Relaxed crystal structures

LiCo2P5O15 (Pc), relaxed in r2SCAN+U:
{"group": "Pc", "cell": {"a": 5.231, "b": 8.316, "c": 13.204, "beta": 106.87}, "sites": [["Li", "2a", -0.0252, 0.0029, -0.0119], ["Co", "2a", 0.0062, 0.3098, 0.433], ["Co", "2a", 0.8793, 0.3111, 0.002], ["P", "2a", 0.3123, 0.1769, 0.8637], ["P", "2a", 0.4557, 0.4885, 0.3301], ["P", "2a", 0.4305, 0.4877, 0.1079], ["P", "2a", 0.581, 0.1784, 0.577], ["P", "2a", 0.9452, 0.0551, 0.2186], ["O", "2a", -0.0041, 0.1346, 0.1247], ["O", "2a", 0.1184, 0.1866, 0.9272], ["O", "2a", 0.1382, 0.4876, 0.5518], ["O", "2a", 0.1965, 0.0632, 0.7639], ["O", "2a", 0.3124, 0.3808, 0.3834], ["O", "2a", 0.305, 0.3446, 0.8012], ["O", "2a", 0.2986, 0.1346, 0.522], ["O", "2a", 0.4362, 0.4132, 0.2185], ["O", "2a", 0.5799, 0.3454, 0.6387], ["O", "2a", 0.5963, 0.1351, 0.917], ["O", "2a", 0.584, 0.3804, 0.0588], ["O", "2a", 0.6948, 0.0657, 0.6775], ["O", "2a", 0.75, 0.4865, 0.8826], ["O", "2a", 0.779, 0.1887, 0.5154], ["O", "2a", 0.8933, 0.1477, 0.3068]]}

CoMn(PO4)2 (P21/m), relaxed in r2SCAN+U:
{"group": "P2_1/m", "cell": {"a": 4.738, "b": 5.809, "c": 9.732, "beta": 91.42}, "sites": [["Co", "2e", 0.0687, 0.25, 0.2803], ["Mn", "2e", 0.4264, 0.25, 0.7823], ["P", "2e", 0.6034, 0.25, 0.0934], ["P", "2e", 0.8944, 0.25, 0.5942], ["O", "2e", 0.2147, 0.25, 0.6192], ["O", "2e", 0.2889, 0.25, 0.1142], ["O", "2e", 0.6628, 0.25, 0.9395], ["O", "2e", 0.8309, 0.25, 0.4414], ["O", "4f", 0.247, 0.5421, 0.3319], ["O", "4f", 0.2411, 0.5456, 0.8334]]}

Ca2NiCoSi4O12 (C2), relaxed in r2SCAN+U:
{"group": "C2", "cell": {"a": 9.801, "b": 8.915, "c": 5.249, "beta": 105.81}, "sites": [["Ca", "2a", 0, 0, 0], ["Ca", "2b", 0, 0.4039, 0.5], ["Ni", "2a", 0, 0.6106, 0], ["Co", "2b", 0, 0.7936, 0.5], ["Si", "4c", 0.2131, 0.1092, 0.521], ["Si", "4c", 0.2124, 0.295, 0.0194], ["O", "4c", 0.1167, 0.6134, 0.3915], ["O", "4c", 0.1174, 0.7893, 0.8982], ["O", "4c", 0.1386, 0.4524, 0.9284], ["O", "4c", 0.1398, 0.952, 0.4283], ["O", "4c", 0.1482, 0.1832, 0.755], ["O", "4c", 0.1498, 0.2208, 0.2561]]}

Cu3Co3Te2O12 (I213), relaxed in r2SCAN+U:
{"group": "I2_13", "cell": {"a": 9.592}, "sites": [["Cu", "12b", 0.4702, 0, 0.25], ["Co", "12b", 0.965, 0, 0.25], ["Te", "8a", 0.2543, 0.2543, 0.2543], ["O", "24c", 0.1069, 0.3759, 0.8264], ["O", "24c", 0.1134, 0.1295, 0.3329]]}

Cu3Co3Te2O12 (R-3), relaxed in r2SCAN+U:
{"group": "R-3", "cell": {"a": 13.428, "c": 8.467}, "sites": [["Te", "3b", 0, 0, 0.5], ["Te", "9d", 0.5, 0, 0.5], ["Co", "18f", 0.1085, 0.18, 0.1431], ["Cu", "18f", 0.7646, 0.0013, 0.4745], ["O", "18f", 0.9132, 0.8605, 0.6226], ["O", "18f", 0.0219, 0.5271, 0.2701], ["O", "18f", 0.6596, 0.05, 0.5367], ["O", "18f", 0.3973, 0.5565, 0.5572]]}

CaCoTi(PO4)3 (R3c), relaxed in r2SCAN+U:
{"group": "R3c", "cell": {"a": 8.57, "c": 21.573}, "sites": [["Ca", "6a", 0, 0, 0.0003], ["Co", "6a", 0, 0, 0.1447], ["Ti", "6a", 0, 0, 0.3505], ["P", "18b", -0.0009, 0.2899, 0.2463], ["O", "18b", 0.0114, 0.2011, 0.1873], ["O", "18b", 0.0288, 0.1886, 0.9137], ["O", "18b", 0.1535, 0.4724, 0.9716], ["O", "18b", 0.1642, 0.4784, 0.2485]]}

CaCoTi(PO4)3 (R3c), relaxed in r2SCAN:
{"group": "R3c", "cell": {"a": 8.574, "c": 21.546}, "sites": [["Ca", "6a", 0, 0, 0.0005], ["Co", "6a", 0, 0, 0.145], ["Ti", "6a", 0, 0, 0.3505], ["P", "18b", -0.0012, 0.2897, 0.2463], ["O", "18b", 0.01, 0.1999, 0.1872], ["O", "18b", 0.0292, 0.1887, 0.9138], ["O", "18b", 0.154, 0.4732, 0.9716], ["O", "18b", 0.164, 0.4778, 0.2483]]}

CoTe2O5 (Pnma), relaxed in r2SCAN+U:
{"group": "Pnma", "cell": {"a": 8.949, "b": 12.222, "c": 8.626}, "sites": [["Co", "8d", 0.012, 0.1206, 0.0172], ["Te", "4c", 0.1034, 0.25, 0.7024], ["Te", "4c", 0.3282, 0.25, 0.1833], ["Te", "8d", 0.1496, 0.5131, 0.3394], ["O", "4c", 0.1179, 0.25, 0.1605], ["O", "4c", 0.4723, 0.25, 0.6261], ["O", "8d", 0.0142, 0.6325, 0.3985], ["O", "8d", 0.1197, 0.5113, 0.1234], ["O", "8d", 0.16, 0.6308, 0.8224], ["O", "8d", 0.1865, 0.1081, 0.8513]]}

CoTe2O5 (Pbcn), relaxed in r2SCAN+U:
{"group": "Pbcn", "cell": {"a": 7.347, "b": 10.709, "c": 5.977}, "sites": [["Co", "4c", 0, 0.0613, 0.25], ["Te", "8d", 0.1338, 0.3467, 0.0101], ["O", "4c", 0, 0.4402, 0.25], ["O", "8d", 0.1899, 0.2089, 0.1923], ["O", "8d", 0.348, 0.4372, 0.0506]]}
